Relaxed surfaces of Pr3Sn3In2 (Cmcm)

Miller indices refer to the conventional cell with roughly a = 10.3 Å, b = 8.3 Å, c = 10.7 Å. A slab's termination, or an adsorbate's site, needn't be the most stable one. Unless it was free, the lattice is the bulk crystal's, which may come from another functional.

A (111) slab (8 In, 12 Pr and 12 Sn atoms), relaxed in r2SCAN:
32
Lattice="6.6551 0 0 1.4684 12.3007 0 0 0 25.4199" pbc="T T F"
Pr 4.46 3.524 8.001
In 6.078 0.636 8.431
Sn 1.258 3.183 8.41
Pr 1.035 6.557 8.555
Sn 2.766 9.338 8.58
In 4.321 6.558 8.914
Sn 5.81 9.189 9.034
Pr 4.246 12.291 9.012
In 6.201 4.375 10.676
Sn 4.611 1.761 10.975
Sn 0.92 1.634 11.133
Pr 7.66 10.887 11.128
Sn 2.499 7.703 11.242
In 4.281 10.075 11.428
Pr 2.777 4.411 11.594
Pr 5.976 7.16 12.095
Pr 2.929 0.315 13.325
Pr 6.127 3.064 13.825
In 6.093 9.701 13.992
Sn 7.874 12.073 14.178
Sn 1.33 5.841 14.287
Pr 2.713 8.889 14.291
Sn 4.294 5.714 14.445
In 2.704 3.1 14.743
Pr 6.127 7.485 16.408
Sn 4.563 10.587 16.386
In 4.583 0.917 16.506
Sn 7.607 10.437 16.84
Pr 1.215 0.918 16.865
Sn 0.992 4.292 17.01
In 2.827 6.839 16.989
Pr 4.444 3.951 17.419

A (111) slab (8 In, 12 Pr and 12 Sn atoms), relaxed in r2SCAN:
32
Lattice="6.6551 0 0 1.4684 12.3007 0 0 0 25.0957" pbc="T T F"
In 0.974 7.628 7.714
Sn 2.463 5.176 8.144
Sn 6.223 5.131 8.199
Pr 1.082 2.047 8.3
Sn 4.047 11.189 8.293
In 4.372 1.115 8.405
Pr 4.322 7.878 8.692
Pr 7.481 10.571 9.029
Pr 4.347 3.689 10.304
In 6.064 0.777 11.026
Pr 1.019 6.55 11.099
Sn 1.213 3.234 11.221
Sn 2.815 9.331 11.244
Pr 2.716 0.044 11.511
Sn 5.793 9.157 11.538
In 4.314 6.507 11.751
In 6.06 4.393 13.345
Sn 4.581 1.743 13.558
Pr 7.658 10.856 13.585
Sn 0.903 1.569 13.852
Sn 2.505 7.666 13.875
Pr 2.699 4.35 13.997
In 4.309 10.124 14.07
Pr 6.026 7.211 14.792
Pr 2.892 0.329 16.067
Pr 6.051 3.022 16.404
In 6.002 9.786 16.691
Pr 2.636 8.854 16.795
Sn 7.795 12.012 16.803
Sn 4.15 5.769 16.897
Sn 1.256 5.724 16.952
In 2.745 3.272 17.381

A (110) slab (8 In, 12 Pr and 12 Sn atoms), relaxed in r2SCAN:
32
Lattice="6.6551 0 0 0 10.4487 0 0 0 28.6165" pbc="T T F"
Sn 2.696 2.612 8.317
Pr 6.011 2.612 8.761
In 6.156 5.897 9.001
In 6.156 9.776 9.001
Pr 2.844 5.371 9.861
Pr 2.844 10.302 9.861
Sn 0.988 7.836 10.724
Sn 4.71 7.836 10.768
Sn 1.334 2.612 11.155
Sn 4.366 2.612 11.491
Pr 6.206 0.042 12.424
Pr 6.206 5.182 12.424
In 2.809 0.522 13.104
In 2.809 4.702 13.104
Pr 2.878 7.836 13.412
Sn 1.008 2.612 14.313
Sn 6.428 7.836 14.303
Pr 4.558 2.612 15.204
In 4.627 5.747 15.513
In 4.627 9.926 15.513
Pr 1.23 5.267 16.193
Pr 1.23 10.406 16.193
Sn 3.07 7.836 17.126
Sn 6.103 7.836 17.461
Sn 2.727 2.612 17.849
Sn 6.449 2.612 17.893
Pr 4.593 0.146 18.755
Pr 4.593 5.078 18.755
In 1.281 0.672 19.616
In 1.281 4.552 19.616
Pr 1.425 7.836 19.855
Sn 4.741 7.836 20.3

A (001) slab (4 In, 6 Pr and 6 Sn atoms), relaxed in r2SCAN with the first 8 atoms held:
16
Lattice="6.6551 0 0 -1.4684 6.491 0 0 0 23.899" pbc="T T F"
In 4.236 5.301 9.89
Pr 4.217 1.948 10.392
Pr 0.969 4.543 10.392
In 0.951 1.19 10.895
Sn 2.773 0.037 13.004
Sn -0.576 2.713 13.004
Sn 2.436 3.048 13.004
Pr 4.439 5.556 13.004
Sn 2.831 3.543 7.563
Pr 0.767 0.96 7.702
Sn 5.739 3.85 7.827
Sn 2.489 6.447 7.827
In 0.859 1.075 15.466
Pr 4.179 1.853 15.461
Pr 0.885 4.485 15.461
In 4.161 5.208 16.135

A (221) slab (16 In, 24 Pr and 24 Sn atoms), relaxed in r2SCAN:
64
Lattice="6.6551 0 0 1.4684 21.8822 0 0 0 29.5786" pbc="T T F"
In 7.654 18.908 8.091
Sn 2.777 0.377 8.389
Pr 6.07 0.27 8.743
Sn 2.448 16.528 9.048
Pr 4.321 19.123 8.983
Sn 6.258 16.527 9.138
In 6.171 3.407 9.929
Pr 1.081 13.599 9.999
In 4.384 12.779 10.304
Pr 2.853 2.611 10.623
Sn 2.586 10.605 10.742
In 6.14 7.005 10.944
Sn 2.825 21.44 11.041
Sn 5.831 21.36 11.316
Pr 4.357 15.73 11.542
Pr 6.012 10.174 11.637
Pr 7.686 18.691 11.589
Pr 2.861 7.579 12
Sn 1.032 4.791 12.124
Sn 4.697 4.753 12.183
In 4.306 18.828 12.265
Sn 1.235 15.53 12.527
In 6.086 13.098 12.942
Pr 6.21 1.667 12.961
In 2.813 1 13.513
Pr 2.728 12.513 13.595
Sn 1.323 9.57 14.101
Sn 2.509 20.506 14.063
In 6.089 17.145 14.279
Sn 4.335 9.479 14.432
Pr 6.206 6.781 14.517
Pr 2.864 3.934 14.684
Pr 6.041 20.225 14.895
Sn 4.57 14.68 15.146
Pr 2.699 17.378 15.062
In 2.816 7.013 15.299
Sn 6.396 3.653 15.515
Sn 7.582 14.589 15.478
Pr 6.177 11.646 15.983
In 4.624 1.276 16.065
Pr 1.226 0.609 16.617
In 2.819 11.061 16.637
Sn 1.015 8.629 17.051
In 4.599 5.331 17.314
Sn 4.208 19.406 17.396
Sn 7.873 19.368 17.455
Pr 6.043 16.58 17.579
Pr 2.893 13.985 17.942
Pr 1.219 5.468 17.989
Pr 4.548 8.428 18.036
Sn 3.074 2.799 18.263
Sn 6.08 2.719 18.537
In 2.765 17.154 18.635
Sn 6.319 13.554 18.837
Pr 6.051 21.548 18.955
In 4.521 11.38 19.275
Pr 1.169 10.559 19.579
In 2.734 20.752 19.649
Sn 2.647 7.631 20.44
Sn 6.457 7.631 20.53
Pr 4.584 5.035 20.596
Pr 1.367 2.006 20.836
Sn 4.659 1.9 21.189
In 1.251 5.251 21.488

A (112) slab (12 In, 18 Pr and 18 Sn atoms), relaxed in r2SCAN:
48
Lattice="6.6551 0 0 2.9369 16.6646 0 0 0 28.4373" pbc="T T F"
Sn 6.364 2.456 8.131
Sn 2.55 2.696 8.075
In 1.009 5.065 8.465
In 9.018 14.182 9.236
Pr 4.37 5.099 9.411
Pr 4.399 0.48 9.546
Pr 5.667 13.514 9.652
Sn 4.092 16.585 9.946
Sn 3.999 8.335 10.025
Pr 7.47 7.486 10.582
In 5.815 10.405 10.819
Pr 2.542 11.295 11.019
Pr 1.019 3.032 11.287
In 4.302 2.742 11.768
Sn 7.564 14.383 11.985
Sn 3.844 14.192 12.13
Sn 2.81 5.596 12.279
In 6.176 0.276 12.545
Sn 5.786 5.335 12.502
In 7.53 9.177 13.242
Pr 5.703 16.66 13.332
Pr 4.187 8.353 13.441
Pr 5.836 12.132 13.592
Sn 2.512 3.197 14.225
Sn 2.675 11.4 14.213
Pr 6.005 2.465 14.845
Pr 7.654 6.244 14.997
Pr 9.075 14.602 15.106
In 4.312 5.42 15.195
Sn 6.056 9.263 15.935
In 5.665 14.321 15.893
Sn 2.377 9.001 16.158
Sn 1.342 0.405 16.307
Sn 4.278 0.214 16.453
In 7.54 11.855 16.669
Pr 4.167 11.566 17.151
Pr 2.645 3.302 17.418
In 6.027 4.192 17.618
Pr 4.372 7.111 17.855
Sn 1.188 6.263 18.413
Sn 4.032 14.677 18.491
Pr 6.175 1.083 18.785
Pr 7.442 14.117 18.891
Pr 7.471 9.498 19.026
In 2.824 0.415 19.201
In 4.177 9.532 19.972
Sn 5.478 12.141 20.306
Sn 2.636 11.902 20.362
